Relaxed structures: Im-3m Li(110) on Pm-3m PaIr3(100)

6 cells of Li(110) on 3 of PaIr3(100), with [1-1-1] along [011]; the film is strained by +0.9% and −4.8% in the plane and +0.8% along its normal. The learned potential PET-MAD placed the film on the substrate, for up to three pairs of terminations. DFT then relaxed up to 6 Å on each side of the interface, with the rest of the substrate held and the rest of the film rigid, and the same atoms of each slab alone.

The interface (Ir27Li30Pa9), relaxed in r2SCAN+rVV10:
66
Lattice="4.0493 4.0493 0 -8.0986 4.0493 0 0 0 34.56" pbc="T T F"
Pa -4.045 4.042 6.803
Pa 0.004 4.042 6.803
Pa -4.045 8.091 6.803
Ir -2.023 2.017 6.983
Ir -6.072 6.066 6.983
Ir -2.023 6.066 6.983
Ir 0.004 2.021 8.903
Ir -6.073 4.046 8.903
Ir -2.024 4.046 8.903
Ir 2.026 4.046 8.903
Ir -4.045 6.07 8.903
Ir 0.004 6.07 8.903
Ir -2.026 2.023 10.943
Ir 2.023 2.023 10.943
Ir -2.026 6.073 10.943
Pa -4.056 4.044 10.954
Pa -0.007 4.044 10.954
Pa 4.042 4.044 10.954
Ir -0.003 2.022 12.956
Ir -6.078 4.047 12.96
Ir -2.028 4.046 12.96
Ir 2.021 4.047 12.96
Ir -4.052 6.071 12.955
Ir -0.003 6.07 12.956
Ir -2.027 2.022 14.956
Ir 2.022 2.022 14.954
Pa -4.052 4.046 15.044
Pa -0.003 4.046 15.047
Pa 4.046 4.047 15.045
Ir -2.028 6.07 14.953
Ir 0 2.024 16.921
Ir -6.076 4.049 16.924
Ir -2.03 4.048 16.927
Ir 2.025 4.05 16.928
Ir -4.051 6.073 16.917
Ir -0.006 6.072 16.92
Li -4.064 4.043 18.506
Li -0.004 4.049 18.5
Li -8.086 4.055 18.506
Li -2.029 2.025 18.586
Li -6.059 6.08 18.588
Li -2.041 6.068 18.589
Li 0.122 2.15 20.747
Li 2.158 4.163 20.747
Li -2.172 3.935 20.758
Li -6.061 4.062 20.781
Li -0.135 5.946 20.759
Li -4.037 6.089 20.789
Li 0.385 0.393 23.218
Li 2.409 2.417 23.218
Li -0.965 3.092 23.218
Li -4.34 3.767 23.218
Li 1.06 5.117 23.218
Li -2.315 5.792 23.218
Li -1.305 0.722 25.645
Li 0.72 2.746 25.645
Li -2.655 3.421 25.645
Li -6.029 4.096 25.645
Li -0.63 5.446 25.645
Li -4.004 6.121 25.645
Li 0.381 0.397 28.015
Li 2.406 2.421 28.015
Li -0.969 3.096 28.015
Li -4.343 3.771 28.015
Li 1.056 5.121 28.015
Li -2.319 5.796 28.015

The strained slab of Im-3m Li(110) alone (Li30), relaxed in r2SCAN+rVV10:
30
Lattice="4.0493 4.0493 0 -8.0986 4.0493 0 0 0 23.04" pbc="T T F"
Li 0.384 0.416 6.726
Li 2.409 2.441 6.726
Li -0.965 3.116 6.726
Li -4.34 3.791 6.726
Li 1.059 5.141 6.726
Li -2.315 5.816 6.726
Li -1.3 0.744 9.095
Li 0.725 2.768 9.095
Li -2.65 3.443 9.095
Li -6.024 4.118 9.095
Li -0.625 5.468 9.095
Li -4 6.143 9.095
Li 0.388 0.412 11.517
Li 2.413 2.436 11.517
Li -0.961 3.111 11.517
Li -4.336 3.786 11.517
Li 1.063 5.136 11.517
Li -2.311 5.811 11.517
Li -1.301 0.741 13.944
Li 0.724 2.765 13.944
Li -2.651 3.44 13.944
Li -6.025 4.115 13.944
Li -0.626 5.465 13.944
Li -4.001 6.14 13.944
Li 0.385 0.416 16.314
Li 2.409 2.44 16.314
Li -0.965 3.115 16.314
Li -4.34 3.79 16.314
Li 1.059 5.14 16.314
Li -2.315 5.815 16.314

The interface (Ir27Li30Pa9), relaxed in r2SCAN+rVV10:
66
Lattice="4.0493 4.0493 0 -8.0986 4.0493 0 0 0 35.84" pbc="T T F"
Ir 0.003 2.014 6.939
Ir -4.047 6.064 6.939
Ir 0.003 6.063 6.939
Pa -4.051 4.042 8.558
Pa -0.002 4.042 8.558
Pa -4.051 8.091 8.558
Ir -2.025 2.019 8.77
Ir -6.074 6.069 8.77
Ir -2.025 6.069 8.77
Ir -4.049 2.025 10.717
Ir 0.001 2.025 10.717
Ir -4.049 6.074 10.717
Ir -6.073 4.048 10.767
Ir -2.024 4.048 10.767
Ir 2.025 4.048 10.767
Pa 0 0 12.762
Ir -2.025 2.025 12.762
Ir 2.025 2.025 12.762
Pa -4.049 4.049 12.762
Pa 0 4.049 12.762
Ir -2.025 6.074 12.762
Ir -0.001 2.018 14.799
Ir -2.011 4.024 14.771
Ir 2.026 4.047 14.811
Ir -6.093 4.082 14.778
Ir -4.063 6.09 14.758
Ir 0.009 6.066 14.754
Ir -2.025 6.086 16.605
Ir -2.057 2.07 16.822
Pa -4.054 4.06 16.803
Ir -6.048 6.024 16.841
Pa 0.002 4.031 16.895
Pa 4.039 4.045 16.926
Ir -2.031 4.599 18.736
Ir -6.066 3.394 18.813
Ir 1.959 4.08 18.787
Li -3.703 2.3 19.085
Li -1.22 2.275 19.29
Li -4.275 5.645 19.299
Li 1.435 1.769 19.363
Li -4.114 8.03 20.128
Li -0.037 4.208 20.294
Li -1.825 5.932 21.012
Li -2.991 3.545 21.405
Li -5.915 4.337 21.643
Li 2.047 4.814 21.71
Li 0.364 2.347 22.059
Li -4.422 6.529 22.163
Li -0.026 0.465 24.262
Li 1.999 2.489 24.262
Li -1.376 3.164 24.262
Li -4.75 3.839 24.262
Li 0.649 5.189 24.262
Li -2.725 5.864 24.262
Li 0.309 2.818 26.689
Li -3.065 3.493 26.689
Li -6.439 4.168 26.689
Li 2.334 4.843 26.689
Li -1.04 5.518 26.689
Li -4.415 6.192 26.689
Li -0.03 0.469 29.06
Li 1.995 2.493 29.06
Li -1.379 3.168 29.06
Li -4.754 3.843 29.06
Li 0.645 5.193 29.06
Li -2.729 5.868 29.06
